Relaxed point defects in TaHf4N5 (I4/mmm)

Each is one defect in a periodic cell, named by the atoms that it adds and removes. Nearby atoms may have rearranged, and its site needn't be the most stable one. Unless it was free, the lattice is the bulk crystal's, which may come from another functional.

One N vacancy (Hf36N44Ta9), relaxed in r2SCAN:
89
Lattice="9.5315 0 0 -4.7658 -4.7658 11.2846 0 -19.0631 22.5691" pbc="T T T"
Ta 0 0 0
Ta 3.082 0 0
Ta 6.45 0 0
Hf 1.573 -1.573 2.19
Hf 4.766 -1.606 2.182
Hf 7.959 -1.573 2.19
Hf 0 -3.192 4.539
Hf 3.18 -3.18 4.533
Hf 6.351 -3.18 4.533
Hf 1.574 -4.766 6.745
Hf 7.958 -4.766 6.745
Hf 4.766 -4.766 6.75
N 0 -3.167 6.819
N 3.177 -3.177 6.814
N 6.355 -3.177 6.814
N -1.582 -4.766 9.028
N 1.582 -4.766 9.028
N 4.766 -4.766 9.006
Hf 0 -6.371 9.102
Hf 3.193 -6.339 9.094
Hf 6.339 -6.339 9.094
N 3.256 -9.532 11.285
N 6.276 -9.532 11.285
Ta -1.454 -8.077 11.285
Ta 1.454 -8.077 11.285
Ta 4.766 -7.848 11.285
N -3.109 -6.423 11.285
N 3.109 -6.423 11.285
N 0 -6.276 11.285
Hf 0 -9.532 13.436
N 1.607 -11.139 13.547
N 4.766 -11.113 13.541
N 7.924 -11.139 13.547
Hf 3.16 -9.532 13.467
Hf 6.371 -9.532 13.467
N -1.607 -7.924 13.547
N 1.607 -7.924 13.547
N 4.766 -7.95 13.541
N 0 -12.699 15.751
N 3.177 -12.708 15.755
N 6.355 -12.708 15.755
Hf -1.586 -11.117 15.818
Hf 1.586 -11.117 15.818
Hf 4.766 -11.105 15.824
N -3.167 -9.532 15.751
N 0 -9.532 15.752
N 3.167 -9.532 15.751
Hf 0 -12.724 18.03
Hf 3.18 -12.712 18.036
Hf 6.351 -12.712 18.036
N 1.598 -14.297 18.103
N 4.766 -14.297 18.102
N 7.933 -14.297 18.103
N -1.589 -11.12 18.098
N 1.589 -11.12 18.098
N 4.766 -11.13 18.103
N 0 -15.879 20.313
N 3.158 -15.905 20.307
N 6.373 -15.905 20.307
N -3.158 -12.69 20.307
N 0 -12.715 20.313
N 3.158 -12.69 20.307
Hf -1.606 -14.297 20.387
Hf 1.606 -14.297 20.387
Hf 4.766 -14.297 20.418
N 4.766 -17.553 22.569
N -1.657 -17.406 22.569
N 1.657 -17.406 22.569
Ta 0 -15.981 22.569
Ta -3.311 -15.752 22.569
Ta 3.311 -15.752 22.569
N 0 -19.063 24.848
N 3.184 -19.063 24.825
N 6.348 -19.063 24.825
Hf -1.573 -17.49 24.76
Hf 1.573 -17.49 24.76
Hf 4.766 -17.457 24.751
N -1.589 -20.652 27.04
N 1.589 -20.652 27.04
N 4.766 -20.661 27.035
Hf -3.192 -19.063 27.109
Hf 0 -19.063 27.103
Hf 3.192 -19.063 27.109
Hf -1.586 -20.649 29.321
Hf 1.586 -20.649 29.321
Hf 4.766 -20.637 29.314
Hf -3.193 -22.256 31.663
Hf 3.193 -22.256 31.663
Hf 0 -22.223 31.671
